Relaxed structures from a DFT study of SiF adsorbed on Mo(110)

They can include metastable forms and reference structures, such as a clean host or a free molecule. Learned potentials proposed many of the starting structures, and made any amorphous part.

A slab (FMo64Si), relaxed in rev-vdW-DF2 with the first 32 atoms held:
66
Lattice="10.9074 0 0 -3.6358 10.2836 0 0 0 22.5" pbc="T T F"
Mo 0 0 6
Mo 2.727 0 6
Mo 5.454 0 6
Mo 8.181 0 6
Mo -0.909 2.571 6
Mo 1.818 2.571 6
Mo 4.545 2.571 6
Mo 7.272 2.571 6
Mo -1.818 5.142 6
Mo 0.909 5.142 6
Mo 3.636 5.142 6
Mo 6.363 5.142 6
Mo -2.727 7.713 6
Mo 0 7.713 6
Mo 2.727 7.713 6
Mo 5.454 7.713 6
Mo 0.909 1.285 8.226
Mo 3.636 1.285 8.226
Mo 6.363 1.285 8.226
Mo 9.089 1.285 8.226
Mo 0 3.856 8.226
Mo 2.727 3.856 8.226
Mo 5.454 3.856 8.226
Mo 8.181 3.856 8.226
Mo -0.909 6.427 8.226
Mo 1.818 6.427 8.226
Mo 4.545 6.427 8.226
Mo 7.272 6.427 8.226
Mo -1.818 8.998 8.226
Mo 0.909 8.998 8.226
Mo 3.636 8.998 8.226
Mo 6.363 8.998 8.226
Mo 0.928 5.169 10.427
Mo 4.526 10.257 10.427
Mo 2.713 0.01 10.475
Mo 5.445 0.002 10.465
Mo -0.909 2.571 10.454
Mo 1.821 2.574 10.469
Mo 4.545 2.571 10.458
Mo 7.269 2.568 10.469
Mo -1.816 5.145 10.469
Mo 3.645 5.14 10.465
Mo 6.377 5.132 10.475
Mo -2.727 7.713 10.458
Mo -0.005 7.721 10.465
Mo 2.727 7.713 10.46
Mo 5.459 7.705 10.465
Mo 7.27 10.28 10.469
Mo 9.047 1.225 12.591
Mo 3.619 1.293 12.606
Mo 6.338 1.299 12.607
Mo 2.753 3.842 12.607
Mo 5.47 3.849 12.606
Mo 0.043 3.917 12.59
Mo -0.931 6.447 12.607
Mo 1.819 6.429 12.588
Mo 4.534 6.435 12.601
Mo 7.284 6.413 12.606
Mo -1.83 9.011 12.606
Mo 0.92 8.991 12.601
Mo 3.635 8.997 12.588
Mo 6.385 8.979 12.606
Mo 0.885 1.302 12.688
Mo 8.204 3.84 12.689
Si -0.908 2.571 14.401
F -0.907 2.572 16.016
